Relaxed point defects in Li8Ge2TeSe7 (P21/m)

Each is one defect in a periodic cell, named by the atoms that it adds and removes. Nearby atoms may have rearranged, and its site needn't be the most stable one. Unless it was free, the lattice is the bulk crystal's, which may come from another functional.

One interstitial Te atom (Ge8Li32Se28Te5, charge -1, atomic moments summing to 0.6 μB), loosely relaxed in r2SCAN+rVV10:
73
Lattice="0.0425 8.2019 -6.5984 0.0425 -8.2019 -6.5984 -14.7092 0 0.0455" pbc="T T T"
Li -2.512 0.061 -12.029
Se -12.336 -0.183 -11.706
Se -8.035 -1.893 -11.482
Te -8.596 1.971 -11.35
Se -1.16 1.994 -11.251
Se -4.85 0.084 -11.22
Ge -13.492 -2.072 -10.919
Li -10.007 -0.282 -10.657
Li -13.436 1.736 -10.485
Li -7.364 -3.939 -9.869
Li -7.233 4.095 -9.809
Li -7.262 0.076 -9.736
Se -9.793 -2.989 -9.259
Li -12.26 -4.186 -9.224
Li -1.442 -2.102 -9.205
Ge -1.213 1.977 -8.88
Li -4.609 3.971 -8.751
Li -4.632 -4.241 -8.651
Li -4.638 0.29 -8.651
Se -13.622 -2.113 -8.554
Li -12.197 3.961 -8.376
Se -6.416 -6.006 -8.28
Se -9.511 0.173 -8.194
Se -6.341 2.179 -8.179
Se -2.252 3.931 -8.054
Se -9.636 4.176 -8.137
Te -5.718 6.276 -8.057
Se -2.211 -4.261 -8.005
Te -5.888 -1.974 -7.988
Se -2.262 0.049 -8.019
Se -13.724 1.906 -7.952
Li -11.558 -1.125 -7.497
Ge -8.79 -6.069 -7.385
Ge -8.612 2.169 -7.381
Li -8.415 6.295 -7.394
Li -8.573 -1.996 -7.199
Te -10.71 -4.038 -7.062
Li -14.561 -0.263 -6.778
Li -14.481 -4.096 -6.73
Li 0.037 4.109 -6.742
Li -6.024 -6.081 -5.76
Li -5.952 2.182 -5.646
Li -2.569 4.036 -5.464
Ge -5.808 6.3 -5.512
Li -2.499 -4.193 -5.395
Ge -5.913 -1.956 -5.434
Li -2.516 -0.043 -5.417
Li -10.007 4.522 -5.275
Se -12.554 4.148 -5.177
Se -1.056 6.149 -5.163
Se -0.92 -2.129 -5.109
Se -12.346 -0.349 -5.112
Te -8.681 2.158 -4.835
Se -4.928 -3.977 -4.676
Se -4.909 0.032 -4.653
Se -1.306 2.014 -4.713
Se -8.142 -1.977 -4.581
Se -4.899 4.307 -4.612
Se -12.481 -4.207 -4.475
Li -13.513 1.84 -4.306
Li -9.938 -3.906 -4.178
Li -9.981 -0.12 -4.237
Ge -13.477 -2.131 -4.053
Li -7.333 0.12 -3.085
Li -1.403 -2.069 -2.513
Ge -1.267 2.023 -2.362
Li -4.656 0.424 -2.11
Se -13.584 -2.015 -1.703
Se -9.697 0.05 -1.713
Se -13.705 2.035 -1.614
Se -2.285 0.112 -1.444
Li -12.096 -0.041 -1.121
Li -0.014 -0.019 -0.078

One interstitial Ge atom (Ge9Li32Se28Te4, charge +4), loosely relaxed in r2SCAN+rVV10:
73
Lattice="0.0425 8.2019 -6.5984 0.0425 -8.2019 -6.5984 -14.7092 0 0.0455" pbc="T T T"
Ge -9.847 -0.126 -12.369
Li -2.448 0.163 -11.998
Se -12.107 -0.037 -11.657
Se -8.53 -1.92 -11.509
Se -1.118 2.131 -11.266
Se -4.952 -0.022 -11.206
Ge -13.316 -2.158 -10.892
Li -13.326 2.264 -10.571
Li -7.201 -4.147 -9.786
Li -10.91 -1.289 -9.701
Li -7.258 4.13 -9.692
Li -7.308 -0.139 -9.629
Li -1.111 -1.945 -9.046
Ge -1.216 2.138 -8.912
Li -4.464 -4.237 -8.821
Li -4.589 3.887 -8.716
Se -13.12 -2.004 -8.561
Li -4.567 0.13 -8.553
Se -9.664 -4.151 -8.46
Se -6.404 2.002 -8.389
Se -9.654 3.905 -8.407
Se -13.682 -6.135 -8.082
Te -5.943 -2.14 -8.121
Se -9.635 -0.011 -8.074
Te -5.91 6.201 -8.143
Se -2.155 -4.107 -8.005
Se -2.155 0.177 -8.027
Se -13.682 2.15 -8.036
Se -2.235 4.087 -8.049
Li -12.09 4.144 -7.875
Ge -8.519 -6.023 -7.693
Li -12.118 -4.156 -7.727
Li -12.173 0.198 -7.57
Ge -8.587 2.036 -7.483
Li -8.527 5.913 -7.506
Li -8.546 -2.21 -7.251
Li -14.663 4.286 -6.752
Li -0.02 -4.225 -6.403
Li -0.054 0.343 -6.342
Li -5.696 -6.221 -5.975
Li -5.921 2.033 -5.862
Ge -6.006 -2.15 -5.563
Ge -5.771 6.279 -5.635
Li -9.936 -0.318 -5.434
Li -2.572 0.064 -5.415
Li -2.562 4.196 -5.441
Li -2.595 -4.075 -5.342
Se -0.942 -1.972 -5.151
Se -12.342 4.205 -5.246
Te -8.68 -6.157 -5.086
Se -12.387 -3.885 -5.145
Se -0.805 6.303 -5.14
Se -12.395 0.022 -4.955
Te -8.605 2.046 -4.917
Se -4.994 -0.148 -4.826
Se -5.076 -4.117 -4.683
Se -8.263 -2.131 -4.696
Se -1.342 2.148 -4.672
Se -5.103 4.247 -4.745
Li -10.051 4.158 -4.426
Li -10.096 -3.917 -4.304
Ge -13.462 -1.992 -4.253
Li -13.542 2.259 -4.096
Li -7.213 -0.009 -3.464
Li -1.34 -1.98 -2.584
Li -4.519 0.107 -2.369
Li -12.275 0.199 -2.359
Ge -1.281 2.132 -2.309
Se -13.417 -2.001 -1.881
Se -6.365 2.007 -1.849
Se -9.761 0.085 -1.574
Se -2.278 0.18 -1.418
Li -14.615 -0.136 -0.348

One interstitial Ge atom (Ge9Li32Se28Te4, charge +2), loosely relaxed in r2SCAN+rVV10:
73
Lattice="0.0425 8.2019 -6.5984 0.0425 -8.2019 -6.5984 -14.7092 0 0.0455" pbc="T T T"
Li -2.422 -0.043 -11.851
Se -12.342 -0.1 -11.735
Se -4.917 -0.039 -11.495
Se -8.195 -2.051 -11.409
Se -1.176 2.07 -11.373
Li -9.991 -0.14 -10.986
Ge -13.344 -2.049 -10.87
Li -13.323 2.086 -10.688
Li -7.366 0.014 -9.886
Li -7.281 4.067 -9.873
Li -1.218 -2.04 -9.2
Ge -1.224 2.064 -9.016
Li -4.623 -4.305 -8.896
Li -4.619 0.207 -8.912
Se -9.635 -4.163 -8.454
Se -13.415 -2.047 -8.504
Se -9.636 0.06 -8.454
Se -9.636 4.008 -8.471
Se -6.371 2.037 -8.374
Se -2.253 -4.208 -8.185
Te -5.932 -2.046 -8.213
Se -2.257 0.116 -8.174
Te -6.039 6.146 -8.164
Se -13.719 -6.161 -8.103
Se -13.723 2.066 -8.103
Se -2.262 4.007 -8.087
Li -12.076 -4.08 -7.84
Li -12.078 -0.013 -7.84
Li -12.061 4.065 -7.784
Ge -8.662 -6.14 -7.616
Ge -8.66 2.037 -7.621
Li -4.73 3.763 -7.552
Li -8.684 -2.051 -7.341
Li -8.894 6.151 -7.29
Li -14.649 -4.035 -6.691
Li -14.653 -0.055 -6.684
Li -14.638 -8.067 -6.464
Li -14.643 3.967 -6.457
Li -6.075 -6.021 -5.764
Li -6.078 1.91 -5.761
Ge -5.999 -2.048 -5.683
Li -2.522 -4.172 -5.622
Li -2.527 0.072 -5.61
Ge -6.005 6.15 -5.581
Se -12.444 -3.979 -5.21
Se -12.444 -0.12 -5.209
Li -2.463 4.153 -5.196
Se -0.904 6.154 -5.193
Te -8.704 -6.128 -5.064
Te -8.707 2.027 -5.063
Se -12.384 4.204 -5.136
Se -1.033 -2.05 -5.007
Se -4.966 4.135 -4.89
Se -8.191 -2.051 -4.792
Se -1.215 2.03 -4.774
Se -4.888 -3.932 -4.711
Se -4.892 -0.171 -4.703
Li -10.066 -3.913 -4.429
Li -10.065 -0.191 -4.43
Li -10.032 4.243 -4.387
Ge -13.408 -2.05 -4.268
Li -13.361 2.018 -4.088
Li -7.32 0.029 -3.274
Li -7.406 4.088 -3.288
Ge -3.622 -2.069 -3.179
Ge -1.261 2.041 -2.416
Li -0.999 -2.048 -2.229
Se -13.267 -2.048 -1.922
Se -9.677 0.092 -1.873
Se -6.417 2.065 -1.777
Se -2.3 0.1 -1.488
Li -12.101 0.039 -1.186
Li -4.778 0.33 -0.986

One interstitial Ge atom (Ge9Li32Se28Te4, charge +3, atomic moments summing to 0.7 μB), loosely relaxed in r2SCAN+rVV10:
73
Lattice="0.0425 8.2019 -6.5984 0.0425 -8.2019 -6.5984 -14.7092 0 0.0455" pbc="T T T"
Li -2.417 -0.066 -11.794
Se -12.334 -0.102 -11.739
Se -4.913 -0.043 -11.49
Se -8.184 -2.051 -11.421
Se -1.177 2.079 -11.404
Li -9.994 -0.143 -10.97
Ge -13.336 -2.048 -10.871
Li -13.316 2.074 -10.692
Li -7.357 0.007 -9.877
Li -7.277 4.058 -9.849
Li -1.219 -2.039 -9.205
Ge -1.231 2.086 -9.053
Li -4.624 -4.308 -8.903
Li -4.621 0.205 -8.911
Se -13.419 -2.047 -8.505
Se -9.618 3.995 -8.488
Se -9.627 -4.152 -8.444
Se -9.628 0.05 -8.443
Se -6.357 2.026 -8.36
Se -2.256 -4.233 -8.209
Te -5.912 -2.05 -8.197
Se -2.26 0.142 -8.199
Te -6 6.148 -8.178
Se -13.745 -6.181 -8.106
Se -13.75 2.088 -8.107
Se -2.291 4.05 -8.12
Li -12.075 -4.085 -7.849
Li -12.078 -0.007 -7.849
Li -12.049 4.062 -7.789
Ge -8.648 -6.128 -7.617
Ge -8.648 2.026 -7.618
Li -4.736 3.743 -7.523
Li -8.665 -2.051 -7.333
Li -9.004 6.15 -7.254
Li -14.66 -4.062 -6.724
Li -14.664 -0.026 -6.717
Li -14.625 -8.098 -6.47
Li -14.632 3.999 -6.462
Li -6.066 -6.031 -5.742
Li -2.533 -4.178 -5.664
Ge -6.004 -2.049 -5.683
Li -2.535 0.08 -5.653
Li -6.066 1.918 -5.74
Ge -5.992 6.149 -5.573
Se -12.481 -3.976 -5.215
Se -12.481 -0.122 -5.215
Se -0.896 6.154 -5.2
Te -8.698 -6.129 -5.062
Te -8.699 2.026 -5.063
Se -12.376 4.207 -5.141
Li -2.459 4.177 -5.134
Se -1.098 -2.05 -4.976
Se -4.961 4.138 -4.887
Se -8.176 -2.052 -4.77
Se -1.217 2.024 -4.804
Se -4.849 -3.89 -4.664
Se -4.851 -0.216 -4.656
Li -10.076 -3.907 -4.471
Li -10.076 -0.197 -4.472
Li -10.036 4.244 -4.372
Ge -13.425 -2.049 -4.261
Li -13.354 2.032 -4.091
Li -7.318 0.04 -3.251
Li -7.399 4.092 -3.28
Ge -3.621 -2.067 -3.151
Ge -1.269 2.019 -2.452
Li -0.986 -2.046 -2.242
Se -13.267 -2.048 -1.917
Se -9.658 0.104 -1.891
Se -6.4 2.074 -1.762
Se -2.329 0.058 -1.52
Li -12.088 0.043 -1.191
Li -4.781 0.351 -0.939

One interstitial Ge atom (Ge9Li32Se28Te4, charge +1, atomic moments summing to 0.6 μB), relaxed in r2SCAN+rVV10:
73
Lattice="0.0425 8.2019 -6.5984 0.0425 -8.2019 -6.5984 -14.7092 0 0.0455" pbc="T T T"
Li -2.434 0.006 -11.821
Se -12.366 -0.104 -11.745
Se -8.314 -2.051 -11.353
Se -4.887 0.113 -11.442
Se -1.133 2.091 -11.364
Li -10.015 -0.179 -10.97
Ge -13.366 -2.05 -10.874
Li -13.305 2.088 -10.687
Li -7.354 0.02 -9.931
Li -7.252 4.102 -9.862
Li -1.217 -2.042 -9.18
Ge -1.214 2.07 -9.006
Li -4.602 -4.357 -8.914
Li -4.6 0.255 -8.92
Se -13.403 -2.048 -8.507
Se -9.634 4.048 -8.463
Se -9.633 -4.188 -8.445
Se -9.634 0.086 -8.445
Se -6.384 2.056 -8.36
Te -5.9 -2.05 -8.266
Se -2.231 -4.21 -8.171
Se -2.234 0.115 -8.164
Te -5.982 6.148 -8.212
Se -13.701 -6.164 -8.102
Se -13.704 2.068 -8.103
Se -2.259 3.994 -8.074
Li -12.06 -4.079 -7.828
Li -12.063 -0.015 -7.829
Li -12.068 4.106 -7.789
Ge -8.667 -6.168 -7.61
Ge -8.667 2.066 -7.61
Li -4.738 3.77 -7.457
Li -8.656 -2.051 -7.403
Li -8.834 6.15 -7.235
Li -14.63 -4.038 -6.685
Li -14.633 -0.052 -6.679
Li 0.041 -8.094 -6.538
Li 0.034 3.993 -6.533
Li -6.109 -6.012 -5.75
Li -6.11 1.905 -5.75
Ge -6 -2.05 -5.739
Li -2.507 -4.165 -5.603
Li -2.51 0.067 -5.596
Ge -5.993 6.149 -5.489
Se -12.399 -3.981 -5.206
Se -12.397 -0.114 -5.207
Li -2.476 4.104 -5.181
Se -0.936 6.154 -5.164
Te -8.74 -6.146 -5.058
Se -0.975 -2.049 -5.096
Te -8.74 2.043 -5.058
Se -12.409 4.207 -5.147
Se -8.194 -2.052 -4.855
Se -4.901 -3.935 -4.771
Se -4.904 -0.167 -4.768
Se -1.174 2.013 -4.765
Se -4.933 3.983 -4.839
Li -10.029 -3.901 -4.424
Li -10.028 -0.203 -4.425
Li -10.057 4.278 -4.372
Ge -13.394 -2.046 -4.303
Li -13.345 2.017 -4.087
Li -7.293 -0.004 -3.264
Li -7.395 4.078 -3.334
Ge -3.805 -2.056 -3.183
Li -1.106 -2.049 -2.409
Ge -1.253 2.033 -2.407
Se -13.347 -2.048 -1.945
Se -9.674 0.051 -1.865
Se -6.427 2.043 -1.761
Se -2.299 0.111 -1.475
Li -12.107 -0.001 -1.191
Li -4.783 0.326 -0.867

Se in place of one Li atom (Ge8Li31Se29Te4, charge +1), loosely relaxed in r2SCAN+rVV10:
72
Lattice="0.0425 8.2019 -6.5984 0.0425 -8.2019 -6.5984 -14.7092 0 0.0455" pbc="T T T"
Li 0.079 0.003 -13.152
Li -2.475 -0.001 -11.972
Se -12.351 -0.109 -11.684
Se -4.956 -0.098 -11.496
Se -1.184 2.044 -11.258
Se -8.169 -2.051 -10.974
Li -9.982 -0.259 -10.97
Ge -13.371 -2.049 -10.808
Li -13.338 2.056 -10.619
Li -7.242 -4.105 -9.803
Li -7.242 0.003 -9.803
Li -1.231 -2.048 -9.068
Li -4.525 -4.258 -8.936
Li -4.526 0.157 -8.936
Ge -1.221 2.064 -8.898
Se -9.771 3.678 -8.657
Li -4.676 3.953 -8.613
Se -13.385 -2.05 -8.448
Se -6.34 2.009 -8.38
Se -9.617 -4.071 -8.345
Se -9.619 -0.027 -8.347
Te -5.767 -2.051 -8.052
Te -6.713 6.15 -8.084
Se -13.695 -6.156 -8.031
Se -2.236 -4.225 -8.019
Se -2.237 0.127 -8.018
Se -13.694 2.057 -8.03
Se -2.23 4.019 -8.008
Se -9.233 6.146 -7.965
Li -12.087 -4.092 -7.754
Li -12.087 -0.008 -7.754
Li -12.118 4.079 -7.707
Ge -8.593 -6.032 -7.592
Ge -8.594 1.93 -7.589
Li -8.451 -2.049 -7.376
Li 0.036 4.099 -6.553
Li -14.656 -4.09 -6.544
Li -14.656 -0.007 -6.543
Li -5.912 -6.091 -5.838
Li -5.913 1.988 -5.837
Ge -5.821 -2.051 -5.509
Ge -6.173 6.149 -5.485
Li -2.513 -4.13 -5.376
Li -2.514 0.032 -5.376
Li -2.518 4.104 -5.373
Te -8.68 -6.239 -5.079
Se -12.391 -3.996 -5.108
Se -0.927 -2.049 -5.063
Se -12.391 -0.104 -5.109
Te -8.68 2.136 -5.082
Se -12.393 4.211 -5.086
Se -0.945 6.153 -5.064
Se -4.998 4.197 -4.898
Se -8.108 -2.051 -4.786
Li -9.938 -3.882 -4.729
Li -9.939 -0.219 -4.721
Se -1.225 2.059 -4.661
Se -4.906 -4.033 -4.597
Se -4.907 -0.069 -4.597
Li -10.026 4.357 -4.369
Ge -13.383 -2.05 -4.223
Li -13.379 2.046 -4.021
Li -7.284 -4.33 -3.504
Li -7.283 0.226 -3.503
Li -1.232 -2.049 -2.477
Ge -1.264 2.04 -2.301
Se -9.813 0.42 -2.056
Li -4.718 0.147 -2.014
Se -13.36 -2.049 -1.856
Se -6.381 2.091 -1.782
Se -2.272 0.085 -1.41
Li -12.16 0.026 -1.108

Se in place of one Li atom (Ge8Li31Se29Te4, charge +3), loosely relaxed in r2SCAN+rVV10:
72
Lattice="0.0425 8.2019 -6.5984 0.0425 -8.2019 -6.5984 -14.7092 0 0.0455" pbc="T T T"
Li 0 0.065 -12.96
Li -2.578 -0.119 -11.963
Se -12.365 -0.252 -11.679
Se -4.976 0.069 -11.356
Se -8.248 -1.885 -11.295
Se -1.211 1.914 -11.267
Li -9.996 -0.028 -10.908
Ge -13.465 -2.11 -10.777
Li -13.377 1.887 -10.646
Li -7.262 0.126 -9.857
Li -7.242 -3.915 -9.829
Li -1.302 -2.223 -9.127
Ge -1.312 1.912 -8.92
Li -4.594 -4.175 -8.779
Li -4.559 0.392 -8.813
Li -4.64 4.13 -8.725
Se -9.656 4.275 -8.586
Se -13.435 -2.19 -8.434
Se -9.691 0.252 -8.4
Se -6.478 2.25 -8.421
Se -9.604 -3.928 -8.256
Se -2.208 -4.406 -8.078
Te -5.779 -1.874 -8.079
Te -6.168 6.238 -8.08
Li -12.084 -4.297 -7.955
Se -2.203 -0.061 -8.019
Se -13.735 1.879 -8.043
Se -2.265 3.817 -7.939
Li -12.068 -0.189 -7.744
Se -11.875 4.012 -7.733
Ge -8.617 -5.992 -7.582
Ge -8.671 2.183 -7.569
Li -8.438 -1.737 -7.378
Li -8.764 6.566 -7.196
Li -14.629 -4.238 -6.691
Li -0.02 -0.144 -6.41
Li -0.118 3.761 -6.309
Li -5.91 -5.984 -5.866
Li -6.013 2.193 -5.827
Li -9.884 -3.652 -5.585
Li -2.538 -4.295 -5.506
Ge -5.869 -1.878 -5.535
Ge -6.034 6.283 -5.532
Li -2.636 -0.074 -5.41
Li -2.647 3.905 -5.267
Se -12.317 -4.287 -5.196
Se -12.336 -0.349 -5.127
Te -8.798 2.256 -5.052
Se -0.973 6.001 -5.108
Te -8.684 -6.049 -5.038
Se -0.885 -2.245 -5.006
Se -12.393 4.094 -4.889
Se -8.154 -1.937 -4.777
Se -4.869 -3.869 -4.708
Se -1.201 1.864 -4.705
Se -5.051 4.301 -4.715
Se -4.987 0.116 -4.65
Li -9.933 -0.104 -4.46
Ge -13.31 -2.35 -4.436
Li -9.997 4.507 -4.193
Li -13.389 1.732 -4.029
Li -7.172 -4.092 -3.631
Li -7.314 0.157 -3.257
Li -1.531 -2.284 -2.537
Ge -1.251 1.844 -2.335
Li -4.66 0.198 -2.053
Se -13.174 -2.312 -1.893
Se -9.754 0.334 -1.895
Se -6.439 2.191 -1.803
Se -13.707 1.829 -1.496
Se -2.217 -0.092 -1.418
Li -12.045 -0.082 -1.022

Se in place of one Li atom (Ge8Li31Se29Te4, charge -1), loosely relaxed in r2SCAN+rVV10:
72
Lattice="0.0425 8.2019 -6.5984 0.0425 -8.2019 -6.5984 -14.7092 0 0.0455" pbc="T T T"
Li -2.515 0.125 -12.024
Se -12.322 -0.006 -11.673
Se -4.908 -0.044 -11.296
Se -1.17 2.122 -11.275
Se -8.08 -2.064 -11.218
Li -9.906 -0.25 -10.968
Ge -13.35 -1.952 -10.832
Li -13.332 2.173 -10.649
Li -7.256 -0.008 -9.905
Li -7.383 4.38 -9.529
Li -1.252 -1.931 -9.116
Ge -1.221 2.121 -8.907
Li -4.568 -4.306 -8.791
Li -4.658 0.222 -8.745
Li -4.604 3.885 -8.719
Se -9.609 -4.431 -8.588
Se -10.339 2.731 -8.643
Se -13.408 -1.964 -8.459
Se -9.584 -0.511 -8.339
Se -6.521 2.039 -8.334
Se -9.703 4.983 -8.282
Se -13.591 -6.047 -8.056
Se -2.175 -4.119 -8.069
Te -5.833 -2.082 -8.057
Se -13.701 2.147 -8.076
Te -5.749 6.184 -8.088
Se -2.256 0.195 -8.021
Se -2.235 4.049 -8.014
Li -11.957 -3.961 -7.772
Li -12.004 0.034 -7.744
Li -12.147 4.404 -7.704
Ge -8.602 -6.271 -7.563
Ge -8.688 1.487 -7.482
Li -8.521 -2.516 -7.301
Li -14.595 -3.906 -6.663
Li -14.645 0.091 -6.569
Li -14.632 -8.082 -6.545
Li 0.041 4.121 -6.504
Li -5.985 -6.112 -5.759
Li -6.09 2.098 -5.766
Li -9.786 4.661 -5.736
Ge -5.967 6.181 -5.564
Ge -5.887 -2.04 -5.508
Li -2.518 -4.065 -5.431
Li -2.539 0.157 -5.391
Li -2.558 4.134 -5.388
Se -12.389 -3.86 -5.093
Se -0.965 -1.947 -5.117
Se -12.36 -0.028 -5.09
Se -12.32 4.337 -5.093
Se -0.933 6.24 -5.092
Te -8.732 -6.102 -5.026
Te -8.867 2.109 -5.023
Se -8.158 -2.012 -4.795
Se -4.912 -4.023 -4.663
Se -4.965 -0.003 -4.718
Se -1.128 2.149 -4.694
Se -4.974 4.168 -4.732
Li -10.018 -3.772 -4.258
Ge -13.442 -1.932 -4.216
Li -10.009 -0.194 -4.182
Li -13.255 2.158 -4.036
Li -7.33 4.049 -3.257
Li -7.292 -0.082 -3.123
Li -1.386 -1.97 -2.524
Ge -1.161 2.156 -2.325
Li -4.598 0.239 -2.184
Se -13.597 -1.887 -1.86
Se -9.557 -0.101 -1.683
Se -6.348 2.029 -1.713
Se -2.229 0.248 -1.449
Li -12.019 -0.015 -1.124

Se in place of one Li atom (Ge8Li31Se29Te4, charge -3), loosely relaxed in r2SCAN+rVV10:
72
Lattice="0.0425 8.2019 -6.5984 0.0425 -8.2019 -6.5984 -14.7092 0 0.0455" pbc="T T T"
Li -2.48 0.064 -12.066
Se -12.266 -0.065 -11.792
Se -8.079 -2.091 -11.251
Se -4.856 -0.081 -11.283
Se -1.194 2.057 -11.323
Li -9.807 -0.158 -11.006
Ge -13.306 -1.975 -10.892
Li -13.362 2.08 -10.702
Li -7.17 -3.998 -9.678
Li -7.237 -0.125 -9.744
Li -1.185 -1.936 -9.207
Ge -1.289 2.103 -8.96
Li -4.841 3.89 -8.853
Li -4.498 -4.274 -8.762
Li -8.327 4.719 -8.846
Li -4.659 0.304 -8.724
Se -13.331 -1.895 -8.529
Se -10.437 2.728 -8.418
Se -6.207 -6.057 -8.255
Se -9.49 -4.072 -8.331
Se -9.419 -0.608 -8.272
Se -13.564 -6.15 -8.196
Se -2.09 -4.129 -8.178
Se -6.529 2.023 -8.221
Se -2.248 0.129 -8.095
Se -13.775 2.181 -8.146
Se -2.424 3.965 -8.055
Te -5.952 6.164 -8.055
Te -5.683 -2.034 -7.992
Li -11.785 0.312 -7.971
Li -11.951 -3.968 -7.841
Li -11.926 4.616 -7.658
Ge -8.767 1.497 -7.457
Ge -8.524 -6.055 -7.432
Li -8.304 -2.36 -7.014
Li -14.569 -3.831 -6.855
Li 0.026 4.193 -6.788
Li -14.554 0 -6.719
Li -5.85 -6.069 -5.709
Li -6.02 2.033 -5.703
Li -2.354 -4.064 -5.569
Li -2.463 0.075 -5.484
Ge -5.948 6.153 -5.53
Ge -5.757 -2.067 -5.405
Li -2.542 4.089 -5.443
Se -12.567 -4.006 -5.271
Se -0.925 -1.976 -5.219
Se -12.393 -0.091 -5.188
Se -0.885 6.195 -5.186
Se -12.303 4.287 -5.122
Te -8.501 -6.024 -4.866
Te -8.722 1.876 -4.925
Se -1.137 2.108 -4.78
Se -4.638 -4.026 -4.719
Se -4.928 4.165 -4.7
Se -4.803 -0.009 -4.649
Se -7.948 -2.118 -4.547
Li -10.276 -4.062 -4.278
Li -9.87 4.253 -4.344
Ge -13.371 -2.023 -4.215
Li -13.302 2.063 -4.17
Li -10.087 -0.373 -4.107
Li -7.335 0.057 -3.114
Li -1.65 -2.042 -2.702
Se -10.606 -2.289 -2.631
Ge -1.141 2.104 -2.419
Li -4.671 0.212 -2.121
Se -13.939 -2.017 -1.889
Se -9.49 0.21 -1.626
Se -2.263 0.245 -1.485
Li -11.892 -0.445 -1.308
Li -14.61 0.022 -0.145

Se in place of one Li atom (Ge8Li31Se29Te4, charge +2, atomic moments summing to 0.6 μB), loosely relaxed in r2SCAN+rVV10:
72
Lattice="0.0425 8.2019 -6.5984 0.0425 -8.2019 -6.5984 -14.7092 0 0.0455" pbc="T T T"
Li -0.005 0.081 -12.856
Li -2.578 -0.139 -11.936
Se -12.392 -0.25 -11.57
Se -4.982 0.082 -11.336
Se -8.239 -1.876 -11.248
Se -1.242 1.907 -11.235
Li -10.008 -0.03 -10.9
Ge -13.442 -2.202 -10.731
Li -13.398 1.936 -10.574
Li -7.281 0.182 -9.857
Li -7.259 -3.942 -9.831
Li -1.318 -2.233 -9.104
Ge -1.348 1.85 -8.875
Li -4.597 -4.156 -8.758
Li -4.614 0.322 -8.774
Li -4.627 4.134 -8.759
Se -9.403 4.411 -8.475
Se -13.471 -2.199 -8.365
Se -9.735 0.407 -8.396
Se -6.397 2.232 -8.399
Se -11.752 3.812 -8.367
Se -9.637 -3.942 -8.286
Li -12.136 -4.331 -8.168
Te -5.903 -1.903 -8.101
Te -6.133 6.248 -8.061
Se -2.219 -4.427 -8.025
Se -2.304 -0.104 -8.005
Se -13.842 1.856 -7.981
Se -2.276 3.809 -7.948
Li -12.142 -0.132 -7.792
Ge -8.629 -5.994 -7.598
Ge -8.59 2.272 -7.539
Li -8.547 -1.675 -7.412
Li -8.732 6.605 -7.135
Li -14.631 -4.212 -6.685
Li -0.027 -0.227 -6.56
Li -14.665 3.802 -6.309
Li -5.946 -6 -5.858
Li -5.936 2.188 -5.815
Li -9.917 -3.645 -5.643
Ge -5.922 -1.889 -5.553
Ge -6.025 6.291 -5.505
Li -2.542 -4.276 -5.437
Li -2.591 -0.098 -5.382
Li -2.592 3.935 -5.31
Se -12.343 -4.237 -5.229
Se -12.348 -0.29 -5.164
Se -0.969 6 -5.075
Te -8.729 -6.036 -5.044
Se -0.888 -2.225 -4.984
Te -8.697 2.259 -5.011
Se -12.401 4.075 -4.925
Se -8.206 -1.909 -4.799
Se -4.931 -3.883 -4.727
Se -4.974 0.074 -4.663
Se -1.219 1.88 -4.669
Se -5.012 4.318 -4.695
Ge -13.302 -2.281 -4.415
Li -9.97 -0.047 -4.444
Li -10.038 4.475 -4.264
Li -13.39 1.81 -4.042
Li -7.259 -4.088 -3.605
Li -7.307 0.128 -3.256
Li -1.398 -2.314 -2.482
Ge -1.258 1.828 -2.31
Li -4.623 0.173 -2.079
Se -13.034 -2.393 -1.94
Se -9.762 0.315 -1.883
Se -6.436 2.172 -1.796
Se -13.716 1.794 -1.462
Se -2.205 -0.123 -1.398
Li -12.029 -0.119 -0.902

Se in place of one Li atom (Ge8Li31Se29Te4, charge -2, atomic moments summing to 0.6 μB), loosely relaxed in r2SCAN+rVV10:
72
Lattice="0.0425 8.2019 -6.5984 0.0425 -8.2019 -6.5984 -14.7092 0 0.0455" pbc="T T T"
Li -2.496 0.101 -12.051
Se -12.324 -0.1 -11.722
Se -8.059 -2.038 -11.311
Se -4.892 0.004 -11.31
Se -1.131 2.062 -11.287
Li -9.83 -0.186 -11.209
Ge -13.376 -2.009 -10.824
Li -13.283 2.091 -10.625
Li -7.299 0.039 -9.931
Li -7.22 -3.978 -9.765
Li -1.279 -1.964 -9.155
Li -7.646 4.547 -9.185
Ge -1.241 2.053 -8.919
Li -4.677 3.917 -8.85
Li -4.539 -4.231 -8.812
Li -4.711 0.363 -8.747
Se -10.489 2.824 -8.632
Se -9.579 -4.057 -8.501
Se -13.443 -1.968 -8.456
Se -9.938 5.475 -8.474
Se -9.536 -0.467 -8.415
Se -6.611 2.15 -8.314
Se -13.565 -6.139 -8.1
Se -2.14 -4.167 -8.125
Te -5.77 -1.984 -8.068
Se -2.3 0.132 -8.065
Se -13.734 2.101 -8.072
Te -5.69 6.252 -8.112
Se -2.317 3.964 -8.044
Li -11.969 -3.965 -7.797
Li -11.951 0.023 -7.775
Ge -8.606 -6.066 -7.593
Li -12.029 4.499 -7.554
Ge -8.834 1.603 -7.548
Li -8.435 -2.289 -7.179
Li -14.569 -3.955 -6.75
Li -14.636 0.045 -6.592
Li 0.022 4.114 -6.644
Li -5.957 -6.054 -5.813
Li -6.113 2.111 -5.761
Ge -5.928 6.218 -5.589
Li -2.428 -4.13 -5.516
Ge -5.804 -2.029 -5.514
Li -2.524 0.109 -5.451
Li -2.555 4.066 -5.422
Se -0.976 -2 -5.166
Se -12.431 -3.955 -5.147
Se -12.332 -0.14 -5.075
Se -12.382 4.251 -5.056
Se -0.94 6.186 -5.133
Te -8.638 -5.993 -5.017
Te -8.829 1.904 -5.012
Se -4.765 -4.008 -4.754
Se -8.023 -2.074 -4.683
Se -4.9 0.03 -4.732
Se -1.117 2.084 -4.74
Se -4.956 4.202 -4.75
Li -9.894 4.347 -4.522
Li -10.078 -3.803 -4.217
Ge -13.465 -2.036 -4.236
Li -13.275 2.033 -4.062
Li -10.015 -0.429 -4.042
Li -7.285 -0.005 -3.117
Li -1.513 -2.044 -2.588
Ge -1.13 2.099 -2.369
Li -4.6 0.355 -2.208
Se -13.738 -2.023 -1.877
Se -6.312 2.164 -1.769
Se -9.487 -0.007 -1.632
Se -2.235 0.214 -1.482
Li -11.874 -0.445 -1.1
Li -14.628 0.019 -0.073
